Relaxed structures: P42/mnm IrO2(110) on C2/m In2Si2O7(010)

3 cells of IrO2(110) on 2 of In2Si2O7(010), with [1-1-1] along [101]; the film is strained by +2.7% and −0.9% in the plane and +0.3% along its normal. The learned potential PET-MAD placed the film on the substrate, for up to three pairs of terminations. DFT then relaxed up to 6 Å on each side of the interface, with the rest of the substrate held and the rest of the film rigid, and the same atoms of each slab alone.

The strained slab of P42/mnm IrO2(110) alone (24 Ir and 48 O atoms), relaxed in r2SCAN+rVV10:
72
Lattice="3.2356 6.4791 0 -6.1727 6.4791 0 0 0 25.6" pbc="T T F"
O -2.676 5.062 6.858
O 0.46 5.062 6.857
O -2.576 11.541 6.857
O -1.149 3.07 8.013
Ir -4.244 5.062 8.026
Ir -1.108 5.062 8.026
Ir 2.028 5.062 8.026
O -4.201 7.053 8.01
O -1.065 7.053 8.01
O 2.071 7.053 8.01
O -4.185 9.549 8.013
O -1.049 9.549 8.013
Ir 0.411 1.823 8.105
Ir -2.625 8.302 8.105
Ir 0.511 8.302 8.105
O -2.676 5.057 9.263
O 0.46 5.057 9.263
O -2.576 11.536 9.263
O 0.411 1.794 10.01
O -2.625 8.273 10.01
O 0.511 8.273 10.01
Ir -1.157 1.808 11.217
O -1.115 3.798 11.202
Ir -2.675 5.048 11.207
Ir 0.461 5.048 11.207
O -4.235 6.298 11.21
O -1.099 6.298 11.21
O 2.037 6.298 11.21
Ir -4.193 8.288 11.217
Ir -1.057 8.288 11.217
O -4.151 10.277 11.202
O -1.016 10.277 11.202
Ir -2.576 11.528 11.207
O 0.412 1.808 12.432
O -2.625 8.288 12.432
O 0.511 8.288 12.432
O -2.675 5.048 13.167
O 0.461 5.048 13.167
O -2.575 11.527 13.167
Ir 0.411 1.808 14.398
O -1.148 3.061 14.399
Ir -4.243 5.046 14.394
Ir -1.107 5.046 14.394
Ir 2.029 5.046 14.394
O -4.202 7.03 14.406
O -1.066 7.03 14.406
O 2.07 7.03 14.406
Ir -2.625 8.287 14.398
Ir 0.511 8.287 14.398
O -4.185 9.54 14.399
O -1.049 9.54 14.399
O -2.675 5.03 15.601
O 0.461 5.03 15.601
O -2.576 11.509 15.601
O 0.41 1.819 16.344
O -2.627 8.298 16.344
O 0.509 8.298 16.344
Ir -2.676 5.065 17.512
Ir 0.46 5.065 17.512
Ir -2.576 11.544 17.512
Ir -1.157 1.825 17.602
O -1.115 3.821 17.644
O -4.235 6.307 17.647
O -1.099 6.307 17.647
O 2.037 6.307 17.647
Ir -4.194 8.304 17.602
Ir -1.058 8.304 17.602
O -4.152 10.3 17.644
O -1.016 10.3 17.644
O 0.41 1.825 18.754
O -2.627 8.304 18.754
O 0.509 8.304 18.754
